Relaxed structures from a DFT study of one Zn atom on free-standing graphene with a six-atom hole (one ring) whose 6 rim atoms are replaced by O

They can include metastable forms and reference structures, such as a clean host or a free molecule. Learned potentials proposed many of the starting structures, and made any amorphous part.

A slab (C60O6Zn), relaxed in r2SCAN+rVV10:
67
Lattice="14.7285 0 0 -7.3642 12.7552 0 0 0 14" pbc="T T F"
O 2.445 1.387 5.942
O 12.281 1.387 5.945
O -0.002 2.799 5.949
C 2.43 2.777 5.948
C 4.897 2.802 5.944
C 7.363 2.802 5.945
C 3.656 3.505 5.945
C 6.123 3.51 5.94
C 8.603 3.51 5.945
C 3.673 4.924 5.947
C 6.129 4.938 5.938
C 8.596 4.938 5.945
C 4.911 5.642 5.943
C 7.363 5.658 5.941
C 4.913 7.073 5.947
C 7.363 7.074 5.944
C 6.134 7.797 5.946
O 7.363 9.905 5.945
C 3.641 0.678 5.953
C 6.122 0.681 5.958
C 8.604 0.681 5.96
C 11.084 0.678 5.955
C 4.885 1.376 5.951
C 7.363 1.395 5.954
C 9.84 1.376 5.955
C 9.829 2.802 5.95
C 12.296 2.777 5.955
C -1.213 3.481 5.958
C 1.21 3.481 5.953
C 11.069 3.506 5.955
C -1.231 4.907 5.966
C 1.228 4.907 5.96
C 11.053 4.924 5.959
C -2.451 5.631 5.967
C -0.001 5.63 5.968
C 2.448 5.631 5.957
C 9.815 5.642 5.954
C -0.001 7.046 5.974
C -2.454 7.062 5.972
C 2.451 7.062 5.963
C 9.812 7.073 5.958
C -3.692 7.78 5.968
C -1.235 7.766 5.977
C 1.232 7.766 5.972
C 3.689 7.78 5.957
C 8.592 7.797 5.952
C -3.708 9.199 5.968
C -1.241 9.194 5.979
C 1.239 9.194 5.975
C 3.705 9.199 5.961
C 6.151 9.223 5.95
C 8.575 9.223 5.954
C -4.935 9.927 5.96
C -2.468 9.902 5.974
C -0.001 9.902 5.978
C 2.465 9.902 5.969
C 4.932 9.927 5.955
O -4.92 11.317 5.954
C -2.479 11.328 5.969
C -0.001 11.31 5.973
C 2.476 11.328 5.967
O 4.916 11.317 5.952
C -3.723 12.026 5.96
C -1.242 12.023 5.968
C 1.239 12.023 5.968
C 3.72 12.026 5.959
Zn -0.008 0.017 8.062

A slab (C60O6Zn), relaxed in r2SCAN+rVV10:
67
Lattice="14.7285 0 0 -7.3642 12.7552 0 0 0 14" pbc="T T F"
C 3.678 0.738 5.325
C 6.159 0.74 5.326
C 8.641 0.74 5.33
C 11.122 0.738 5.329
O 2.483 1.446 5.327
C 4.923 1.435 5.324
C 9.878 1.435 5.331
O 12.318 1.446 5.329
C 7.4 1.454 5.328
C 2.467 2.836 5.325
C 12.333 2.836 5.33
O 0.036 2.858 5.327
C 4.934 2.861 5.322
C 7.4 2.861 5.326
C 9.866 2.861 5.33
C -1.175 3.54 5.329
C 1.247 3.54 5.326
C 3.693 3.564 5.322
C 6.16 3.569 5.322
C 8.64 3.569 5.327
C 11.107 3.564 5.329
C -1.193 4.966 5.329
C 1.265 4.966 5.326
C 3.71 4.983 5.322
C 6.167 4.997 5.322
C 8.634 4.997 5.326
C 11.09 4.983 5.328
C -2.413 5.69 5.328
C 0.036 5.689 5.328
C 2.486 5.69 5.325
C 4.948 5.701 5.322
C 7.4 5.717 5.323
C 9.852 5.701 5.326
C -2.416 7.121 5.327
C 0.036 7.105 5.328
C 2.488 7.121 5.325
C 4.951 7.132 5.323
C 7.4 7.133 5.324
C 9.85 7.132 5.325
C -3.654 7.839 5.325
C -1.197 7.825 5.327
C 1.269 7.825 5.326
C 3.726 7.839 5.322
C 6.171 7.856 5.324
C 8.629 7.856 5.324
C -3.671 9.258 5.326
C -1.204 9.253 5.328
C 1.276 9.253 5.322
C 3.743 9.258 5.317
C 6.189 9.282 5.325
C 8.612 9.282 5.326
C -4.897 9.986 5.327
C -2.43 9.961 5.327
C 0.036 9.961 5.327
C 2.502 9.961 5.315
C 4.969 9.987 5.321
O 7.4 9.964 5.327
O -4.882 11.376 5.329
C -2.442 11.387 5.327
C 0.036 11.368 5.328
C 2.514 11.387 5.32
O 4.954 11.377 5.32
C -3.686 12.084 5.326
C -1.205 12.082 5.327
C 1.277 12.082 5.327
C 3.758 12.085 5.325
Zn 2.917 10.101 8.685

A slab (C60O6Zn), relaxed in r2SCAN+rVV10:
67
Lattice="14.7285 0 0 -7.3642 12.7552 0 0 0 14" pbc="T T F"
O 12.281 1.413 5.947
O -0.002 2.825 5.94
C -1.214 3.507 5.948
C 1.21 3.507 5.95
C -1.231 4.933 5.946
C 1.228 4.933 5.948
C -2.451 5.657 5.949
C -0.002 5.656 5.941
C -2.454 7.088 5.944
C -0.002 7.072 5.936
C 2.451 7.088 5.947
C -3.692 7.806 5.949
C -1.235 7.792 5.936
C 1.232 7.791 5.938
C -3.709 9.224 5.945
C -1.242 9.22 5.935
C 1.238 9.22 5.936
C 3.705 9.225 5.946
C -2.468 9.928 5.94
C -0.002 9.928 5.936
C 2.464 9.928 5.94
O 7.363 9.931 5.948
C -4.935 9.953 5.948
C 4.932 9.953 5.948
O -4.92 11.343 5.94
C -0.002 11.335 5.944
O 4.916 11.343 5.938
C -2.479 11.354 5.946
C 2.476 11.354 5.944
C -1.243 12.049 5.95
C 1.239 12.049 5.949
C -3.723 12.052 5.949
C 3.72 12.052 5.946
C 3.641 0.704 5.956
C 6.122 0.707 5.961
C 8.603 0.707 5.959
C 11.084 0.704 5.952
O 2.445 1.412 5.95
C 4.885 1.402 5.964
C 7.362 1.42 5.967
C 9.84 1.402 5.961
C 2.429 2.803 5.956
C 4.896 2.828 5.971
C 7.362 2.828 5.975
C 9.829 2.828 5.967
C 12.296 2.803 5.953
C 3.656 3.531 5.965
C 6.123 3.536 5.977
C 8.602 3.536 5.974
C 11.069 3.531 5.961
C 3.672 4.95 5.964
C 11.053 4.95 5.96
C 6.129 4.964 5.977
C 8.596 4.964 5.974
C 2.448 5.657 5.953
C 4.91 5.668 5.969
C 7.362 5.684 5.976
C 9.815 5.668 5.966
C 4.913 7.099 5.963
C 7.362 7.1 5.969
C 9.812 7.099 5.96
C 3.689 7.806 5.952
C 6.133 7.823 5.964
C 8.592 7.822 5.962
C 6.151 9.249 5.954
C 8.574 9.249 5.954
Zn 0.021 0 8.065
